Relaxed structures from a DFT study of Cr on Ga's site at the As core of the 30° Shockley partial in GaAs (F-43m)

They can include metastable forms and reference structures, such as a clean host or a free molecule. Learned potentials proposed many of the starting structures, and made any amorphous part.

The defect in the dipole's cell (As288CrGa287, net moment 3 μB), relaxed in r2SCAN:
576
Lattice="21.4436 -19.6645 0.9696 20.3312 19.6645 -0.8532 0 0 16.0337" pbc="T T T"
As 12.494 9.401 -0.372
Ga 28.719 10.219 -0.279
As 17.187 6.123 -0.196
As 24.149 6.12 -0.155
Ga 19.509 6.935 -0.159
Ga 26.455 6.933 -0.205
As 19.486 9.389 -0.167
As 26.423 9.384 -0.205
Ga 14.828 10.212 -0.241
Ga 21.803 10.203 -0.158
As 14.856 12.674 -0.21
Ga 24.215 3.668 -0.103
As 21.805 12.659 -0.118
Ga 17.188 13.486 -0.133
Ga 24.114 13.476 -0.141
As 24.138 15.931 -0.061
As 17.253 15.943 -0.045
Ga 19.584 16.777 -0.014
As 12.882 -0.516 0.125
Ga 26.861 -2.859 0.23
Ga 12.985 -2.952 0.325
As 31.644 -3.585 0.39
Ga 10.72 -6.308 0.486
Ga 31.624 -6.068 0.488
As 10.746 -3.901 0.514
As 8.386 -7.012 0.61
Ga 6.101 -2.9 0.743
Ga 34.001 -2.807 0.859
As 6.142 -0.428 0.896
Ga 3.902 0.445 0.98
As 41.226 -0.423 1.105
Ga 38.936 0.412 1.164
As 4.221 2.886 1.206
As 34.165 -0.365 1.281
Ga 6.584 3.684 1.266
As 6.639 6.141 1.362
Ga 34.489 3.748 1.508
As 34.526 6.19 1.54
Ga 8.989 6.911 1.534
Ga 11.329 10.25 1.606
As 11.418 2.778 1.656
As 32.19 2.995 1.676
As 13.684 6.119 1.704
Ga 29.907 6.993 1.676
As 29.889 9.432 1.701
Ga 13.729 3.659 1.773
Ga 27.678 3.676 1.848
As 27.62 6.132 1.791
Ga 16.011 6.939 1.793
Ga 22.987 6.931 1.85
As 15.999 9.397 1.777
As 22.957 9.383 1.843
Ga 18.324 10.21 1.834
Ga 25.267 10.195 1.809
As 25.257 12.645 1.845
As 9.557 -0.65 1.905
As 18.42 2.853 1.892
As 25.38 2.854 1.904
Ga 20.736 3.666 1.908
As 20.674 6.118 1.854
As 18.339 12.666 1.874
Ga 20.659 13.485 1.897
As 23.217 -0.421 2.037
As 30.044 -0.408 1.95
Ga 18.549 0.404 2.045
Ga 25.518 0.401 2.002
As 20.709 15.942 1.984
Ga 23.024 16.774 1.97
As 16.242 -0.42 2.079
Ga 11.756 0.363 2.096
As 18.731 -16.788 2.212
Ga 21.043 -15.957 2.178
As 21.042 -3.686 2.184
Ga 16.404 -2.87 2.213
Ga 23.354 -2.872 2.184
As 21.107 -13.502 2.252
Ga 16.498 -12.668 2.315
Ga 23.427 -12.684 2.259
As 16.501 -10.219 2.339
As 23.45 -10.228 2.287
Ga 18.81 -9.405 2.292
Ga 25.775 -9.415 2.326
As 18.788 -6.953 2.273
As 25.768 -6.958 2.3
Ga 21.1 -6.138 2.254
As 14.122 -3.725 2.335
As 28.052 -3.68 2.277
Ga 30.373 -2.821 2.316
Ga 14.156 -6.174 2.365
Ga 28.093 -6.136 2.37
Ga 32.171 0.654 2.375
As 30.453 -10.271 2.468
Ga 11.874 -9.445 2.475
As 11.859 -7.003 2.509
As 32.794 -6.936 2.528
Ga 9.552 -3.043 2.465
Ga 7.227 -6.212 2.631
As 7.241 -3.771 2.694
Ga 35.136 -6.151 2.752
As 35.192 -3.693 2.841
Ga 7.474 0.408 2.804
Ga 37.548 -2.89 2.939
As 2.832 -0.425 2.989
Ga 0.548 0.421 3.043
As 37.792 -0.436 3.15
Ga 35.509 0.367 3.246
As 7.788 2.827 3.263
As 35.617 2.857 3.463
Ga 10.169 3.576 3.582
As 10.164 6.064 3.576
Ga 33.378 6.988 3.566
As 12.494 9.403 3.638
Ga 31.083 3.846 3.691
As 31.049 6.26 3.683
Ga 12.492 6.927 3.683
Ga 28.735 10.219 3.727
As 14.921 2.849 3.824
As 28.84 2.86 3.839
As 17.187 6.123 3.815
Ga 26.463 6.944 3.801
As 19.488 9.391 3.84
As 26.43 9.395 3.802
Ga 14.826 10.218 3.768
As 14.847 12.681 3.801
As 21.912 2.852 3.922
Ga 17.247 3.668 3.879
Ga 24.216 3.667 3.902
As 24.157 6.121 3.851
Ga 19.509 6.936 3.851
Ga 21.805 10.207 3.851
As 21.815 12.664 3.889
Ga 17.179 13.488 3.881
Ga 24.128 13.483 3.866
As 24.177 15.943 3.944
As 19.754 -0.419 4.041
As 26.627 -0.423 4.049
Ga 22.052 0.401 4.027
Ga 28.913 0.379 3.975
As 17.235 15.944 3.976
Ga 19.562 16.775 4.001
Ga 15.059 0.405 4.075
As 22.184 -16.782 4.176
Ga 17.578 -15.962 4.234
Ga 24.512 -15.952 4.186
As 17.576 -3.691 4.214
As 24.53 -3.692 4.212
Ga 19.877 -2.869 4.178
Ga 26.848 -2.867 4.246
As 12.744 -0.445 4.211
As 17.638 -13.503 4.303
As 24.585 -13.497 4.266
Ga 19.949 -12.683 4.265
Ga 26.918 -12.685 4.326
As 19.964 -10.226 4.293
As 26.951 -10.224 4.344
Ga 22.281 -9.411 4.287
As 22.265 -6.956 4.267
Ga 17.63 -6.143 4.28
Ga 24.586 -6.145 4.289
Ga 12.943 -2.892 4.32
As 13.049 -10.241 4.447
Ga 15.35 -9.418 4.36
Ga 29.288 -9.413 4.445
As 15.33 -6.971 4.353
As 29.3 -6.937 4.398
As 31.66 -3.583 4.394
Ga 10.675 -6.157 4.51
Ga 31.63 -6.067 4.493
As 10.645 -3.684 4.541
As 8.384 -6.999 4.618
Ga 6.164 -2.909 4.744
Ga 34.041 -2.845 4.852
As 6.394 -0.443 4.857
Ga 32.256 0.65 4.86
Ga 4.078 0.418 4.958
As 41.155 -0.424 5.137
Ga 38.867 0.415 5.207
As 4.246 2.875 5.205
As 34.38 -0.431 5.276
Ga 6.594 3.68 5.261
As 6.646 6.141 5.361
Ga 34.51 3.753 5.488
Ga 8.987 6.93 5.54
As 32.228 2.975 5.64
As 34.534 6.195 5.551
Ga 11.329 10.257 5.613
As 11.383 2.784 5.691
As 13.676 6.113 5.719
Ga 29.902 7.003 5.714
As 29.889 9.44 5.723
Ga 13.722 3.649 5.794
Ga 27.669 3.681 5.826
As 27.616 6.137 5.799
Ga 16.008 6.935 5.803
As 15.998 9.394 5.783
Ga 18.325 10.207 5.841
Ga 25.269 10.196 5.818
As 30.242 -0.351 5.944
As 18.439 2.857 5.9
As 25.373 2.854 5.913
Ga 20.749 3.67 5.917
As 20.681 6.123 5.861
Ga 22.994 6.933 5.855
As 22.96 9.386 5.851
As 25.258 12.646 5.858
As 18.343 12.664 5.878
Ga 20.663 13.486 5.901
As 16.312 -0.423 6.043
Ga 18.599 0.408 6.027
Ga 25.481 0.4 6.037
As 20.717 15.942 5.982
Ga 23.033 16.78 5.965
As 23.19 -0.424 6.06
As 18.716 -16.786 6.224
Ga 21.031 -15.955 6.19
As 21.039 -3.687 6.198
Ga 16.414 -2.874 6.209
Ga 23.35 -2.873 6.196
As 21.102 -13.499 6.262
Ga 16.503 -12.666 6.325
Ga 23.421 -12.676 6.269
As 23.451 -10.22 6.294
Ga 18.811 -9.404 6.304
Ga 25.777 -9.406 6.336
As 18.787 -6.952 6.288
As 25.776 -6.947 6.307
Ga 21.099 -6.139 6.266
As 14.124 -3.714 6.301
As 28.076 -3.66 6.28
Ga 30.402 -2.784 6.313
Ga 11.627 0.386 6.266
As 16.503 -10.216 6.358
Ga 14.163 -6.165 6.358
Ga 28.105 -6.122 6.374
As 30.452 -10.259 6.477
Ga 11.877 -9.448 6.454
As 11.869 -7.009 6.458
As 32.791 -6.931 6.538
Ga 7.229 -6.215 6.647
As 7.227 -3.775 6.735
Ga 9.525 -3.01 6.653
Ga 35.131 -6.146 6.772
As 35.176 -3.688 6.877
As 2.868 -0.417 6.934
Ga 37.528 -2.877 6.96
Ga 0.58 0.422 7.003
Ga 7.353 0.435 6.97
As 37.708 -0.418 7.207
As 9.522 -0.612 7.266
Ga 35.412 0.444 7.336
As 7.758 2.858 7.286
As 35.6 2.902 7.484
Ga 10.15 3.61 7.606
As 10.155 6.089 7.586
Ga 33.371 6.996 7.575
As 12.495 9.411 7.645
Ga 31.085 3.728 7.677
As 31.069 6.182 7.682
Ga 12.489 6.939 7.692
Ga 28.724 10.225 7.738
As 14.952 2.856 7.829
As 28.812 2.885 7.838
As 17.198 6.135 7.822
Ga 26.458 6.937 7.812
As 19.491 9.396 7.85
As 26.428 9.388 7.812
Ga 14.831 10.218 7.776
As 14.857 12.678 7.807
Ga 28.998 0.44 7.909
As 21.915 2.852 7.935
Ga 17.264 3.684 7.883
Ga 24.219 3.67 7.913
As 24.152 6.123 7.862
Ga 19.518 6.943 7.859
Ga 21.807 10.208 7.86
As 21.808 12.663 7.899
Ga 17.189 13.489 7.884
Ga 24.118 13.479 7.875
As 26.697 -0.41 8.026
Ga 15.222 0.418 8.047
Ga 22.033 0.4 8.05
As 17.253 15.944 7.973
As 24.142 15.933 7.954
Ga 19.584 16.778 8.005
As 12.979 -0.453 8.139
As 19.735 -0.415 8.065
As 22.191 -16.782 8.175
Ga 24.519 -15.953 8.184
As 17.564 -3.686 8.227
As 24.541 -3.684 8.219
Ga 19.868 -2.866 8.19
Ga 26.861 -2.859 8.246
Ga 17.579 -15.958 8.251
As 17.639 -13.501 8.315
As 24.587 -13.498 8.267
Ga 19.95 -12.681 8.277
Ga 26.921 -12.691 8.328
As 19.969 -10.225 8.302
Ga 22.285 -9.408 8.297
As 22.272 -6.953 8.275
Ga 17.62 -6.138 8.292
Ga 24.592 -6.139 8.296
Ga 12.992 -2.911 8.317
As 26.951 -10.227 8.35
Ga 15.336 -9.406 8.371
As 15.311 -6.952 8.368
As 29.295 -6.933 8.408
As 31.644 -3.583 8.406
As 13.028 -10.218 8.461
Ga 29.284 -9.406 8.453
Ga 10.732 -6.299 8.505
Ga 31.624 -6.065 8.504
As 10.762 -3.89 8.522
As 8.395 -7.006 8.626
Ga 6.105 -2.898 8.755
Ga 34.001 -2.806 8.876
As 6.151 -0.424 8.904
Ga 3.91 0.445 8.998
As 41.226 -0.423 9.127
Ga 38.936 0.412 9.183
As 4.221 2.888 9.221
As 34.164 -0.365 9.298
Ga 6.581 3.691 9.282
As 6.636 6.149 9.378
Ga 34.489 3.748 9.526
Ga 8.979 6.944 9.55
As 34.527 6.19 9.559
Ga 11.33 10.259 9.622
As 11.43 2.823 9.665
As 32.19 2.995 9.693
As 13.692 6.139 9.72
Ga 29.909 6.999 9.693
As 29.893 9.44 9.72
As 9.607 -0.607 9.795
Ga 13.747 3.683 9.789
As 27.623 6.136 9.808
Ga 16.02 6.951 9.81
As 16.004 9.407 9.793
Ga 25.274 10.204 9.825
As 18.438 2.861 9.912
As 25.382 2.856 9.922
Ga 20.749 3.674 9.927
Ga 27.679 3.679 9.865
As 20.683 6.127 9.872
Ga 22.995 6.938 9.867
As 22.964 9.391 9.86
Ga 18.329 10.216 9.851
As 18.343 12.672 9.891
As 25.267 12.656 9.86
Ga 20.663 13.489 9.914
As 30.042 -0.407 9.968
Ga 25.519 0.402 10.02
As 20.715 15.945 10.001
Ga 23.031 16.777 9.987
As 16.305 -0.413 10.095
As 23.218 -0.419 10.057
Ga 11.802 0.415 10.074
Ga 18.594 0.414 10.066
As 18.731 -16.788 10.229
Ga 21.042 -15.957 10.196
As 21.044 -3.685 10.203
Ga 16.411 -2.864 10.231
Ga 23.356 -2.87 10.202
As 21.107 -13.502 10.27
Ga 16.498 -12.668 10.334
Ga 23.427 -12.683 10.278
As 23.45 -10.227 10.304
Ga 18.812 -9.404 10.31
Ga 25.775 -9.413 10.344
As 18.79 -6.952 10.292
As 25.768 -6.956 10.317
Ga 21.102 -6.137 10.271
As 14.113 -3.681 10.347
As 28.052 -3.678 10.294
Ga 30.373 -2.82 10.333
As 16.503 -10.218 10.359
Ga 14.153 -6.14 10.385
Ga 28.094 -6.135 10.387
Ga 32.17 0.654 10.392
As 30.449 -10.248 10.485
Ga 11.876 -9.43 10.497
As 11.86 -6.984 10.534
As 32.795 -6.93 10.544
Ga 9.565 -2.992 10.453
Ga 7.238 -6.195 10.645
As 7.26 -3.75 10.704
Ga 35.137 -6.148 10.769
Ga 7.515 0.424 10.784
As 35.192 -3.69 10.858
Ga 37.548 -2.889 10.956
As 2.844 -0.423 11.008
Ga 0.556 0.421 11.063
As 37.791 -0.436 11.168
Ga 35.508 0.367 11.264
As 7.804 2.842 11.269
As 35.617 2.856 11.48
Ga 10.18 3.622 11.587
As 10.162 6.098 11.581
Ga 33.379 6.992 11.583
Ga 31.084 3.847 11.708
As 31.05 6.262 11.7
Ga 12.494 6.939 11.698
As 12.497 9.413 11.654
Ga 28.74 10.233 11.744
As 14.938 2.868 11.834
As 17.195 6.134 11.831
Ga 26.466 6.951 11.818
As 26.436 9.404 11.819
Ga 14.829 10.223 11.786
As 14.849 12.686 11.819
As 21.916 2.855 11.942
As 28.841 2.861 11.857
Ga 17.259 3.683 11.896
Ga 24.219 3.671 11.921
As 24.16 6.126 11.869
Ga 19.516 6.944 11.868
As 19.493 9.398 11.857
Ga 21.81 10.213 11.868
As 21.82 12.67 11.905
Ga 17.181 13.49 11.898
Ga 24.134 13.49 11.882
Ga 28.912 0.38 11.993
As 17.237 15.945 11.993
As 24.189 15.949 11.959
Ga 19.566 16.776 12.018
As 19.763 -0.416 12.073
As 26.627 -0.422 12.068
Ga 15.096 0.426 12.053
Ga 22.058 0.403 12.052
As 22.186 -16.781 12.193
Ga 24.515 -15.952 12.202
As 17.577 -3.687 12.233
As 24.531 -3.691 12.231
Ga 19.878 -2.867 12.197
As 12.776 -0.343 12.202
Ga 17.578 -15.963 12.251
As 17.64 -13.504 12.32
As 24.586 -13.497 12.284
Ga 19.95 -12.683 12.283
Ga 26.919 -12.684 12.344
As 19.966 -10.226 12.31
Ga 22.282 -9.41 12.305
As 22.266 -6.956 12.285
Ga 17.631 -6.139 12.297
Ga 24.586 -6.144 12.307
Ga 26.849 -2.867 12.264
Ga 12.939 -2.812 12.338
As 26.951 -10.222 12.362
Ga 15.349 -9.408 12.374
As 15.327 -6.959 12.365
As 29.299 -6.933 12.418
As 31.66 -3.582 12.412
As 13.049 -10.236 12.464
Ga 29.286 -9.407 12.467
Ga 10.674 -6.11 12.527
Ga 31.63 -6.065 12.511
As 8.391 -6.98 12.635
As 10.64 -3.619 12.557
Ga 6.178 -2.897 12.756
Ga 34.041 -2.845 12.869
As 6.443 -0.436 12.862
Ga 32.256 0.649 12.877
Ga 4.108 0.416 12.971
As 41.157 -0.424 13.153
Ga 38.868 0.416 13.224
As 4.253 2.875 13.219
As 34.379 -0.431 13.293
Ga 6.602 3.676 13.273
As 6.65 6.138 13.376
Ga 34.511 3.753 13.504
As 11.366 2.739 13.625
As 34.535 6.194 13.566
Ga 8.992 6.926 13.561
Ga 11.329 10.256 13.632
As 32.228 2.974 13.656
As 13.672 6.106 13.731
Ga 29.903 7.006 13.73
As 29.889 9.444 13.738
Ga 13.692 3.637 13.791
Ga 27.67 3.683 13.843
As 27.617 6.139 13.816
Ga 16.005 6.93 13.818
As 15.996 9.391 13.799
Ga 25.272 10.201 13.835
As 18.434 2.857 13.919
As 25.374 2.855 13.931
Ga 20.746 3.671 13.935
As 20.681 6.123 13.879
Ga 22.994 6.935 13.872
As 22.962 9.388 13.868
Ga 18.323 10.206 13.858
As 18.343 12.663 13.895
As 25.262 12.653 13.875
Ga 20.664 13.486 13.917
As 30.242 -0.352 13.961
As 20.721 15.942 13.998
Ga 23.038 16.78 13.98
As 16.288 -0.418 14.059
As 23.191 -0.423 14.084
Ga 18.582 0.408 14.05
Ga 25.481 0.401 14.058
As 18.717 -16.786 14.241
Ga 21.033 -15.955 14.207
As 21.039 -3.686 14.217
Ga 16.404 -2.869 14.224
Ga 23.35 -2.873 14.215
Cr 11.538 0.326 14.249
As 21.103 -13.499 14.28
Ga 16.504 -12.665 14.339
Ga 23.423 -12.676 14.287
As 23.451 -10.221 14.312
Ga 18.812 -9.403 14.32
As 18.787 -6.951 14.305
As 25.776 -6.948 14.326
Ga 21.098 -6.139 14.283
As 14.11 -3.698 14.312
As 28.076 -3.66 14.299
Ga 30.402 -2.785 14.331
As 16.504 -10.215 14.369
Ga 25.778 -9.406 14.355
Ga 14.158 -6.151 14.368
Ga 28.105 -6.122 14.395
As 30.453 -10.26 14.497
Ga 11.875 -9.438 14.467
As 11.863 -6.995 14.469
As 32.791 -6.932 14.556
Ga 7.234 -6.203 14.664
Ga 9.524 -2.956 14.695
Ga 35.131 -6.147 14.79
As 7.234 -3.759 14.755
As 35.177 -3.688 14.894
As 2.878 -0.417 14.943
Ga 37.528 -2.877 14.977
Ga 0.586 0.421 15.016
Ga 7.365 0.423 15.006
As 37.708 -0.418 15.222
As 7.755 2.847 15.301
As 9.55 -0.573 15.442
Ga 35.412 0.445 15.353
As 35.601 2.903 15.5
Ga 10.166 3.55 15.588
As 10.163 6.051 15.595
Ga 33.371 6.995 15.588
Ga 31.085 3.728 15.693
As 31.069 6.181 15.698
Ga 12.486 6.925 15.707
As 14.919 2.838 15.835
Ga 29 0.44 15.926
As 28.813 2.884 15.854
Ga 17.238 3.668 15.896
As 26.699 -0.411 16.044
Ga 15.133 0.391 16.047
As 21.91 2.85 15.953
As 19.718 -0.417 16.086
Ga 22.021 0.398 16.07
As 22.195 -16.783 16.191
Ga 24.525 -15.955 16.199
As 17.557 -3.685 16.241
As 24.541 -3.685 16.236
Ga 19.862 -2.868 16.205
Ga 17.579 -15.958 16.267
As 17.639 -13.5 16.33
As 24.59 -13.5 16.283
Ga 19.95 -12.681 16.293
Ga 26.925 -12.696 16.344
As 19.969 -10.225 16.319
Ga 22.285 -9.408 16.314
As 22.272 -6.954 16.292
Ga 17.617 -6.138 16.307
Ga 24.592 -6.139 16.313
As 26.953 -10.231 16.368
Ga 15.336 -9.409 16.381
As 15.31 -6.957 16.373
As 29.296 -6.938 16.428
As 13.027 -10.219 16.47
Ga 29.286 -9.413 16.474
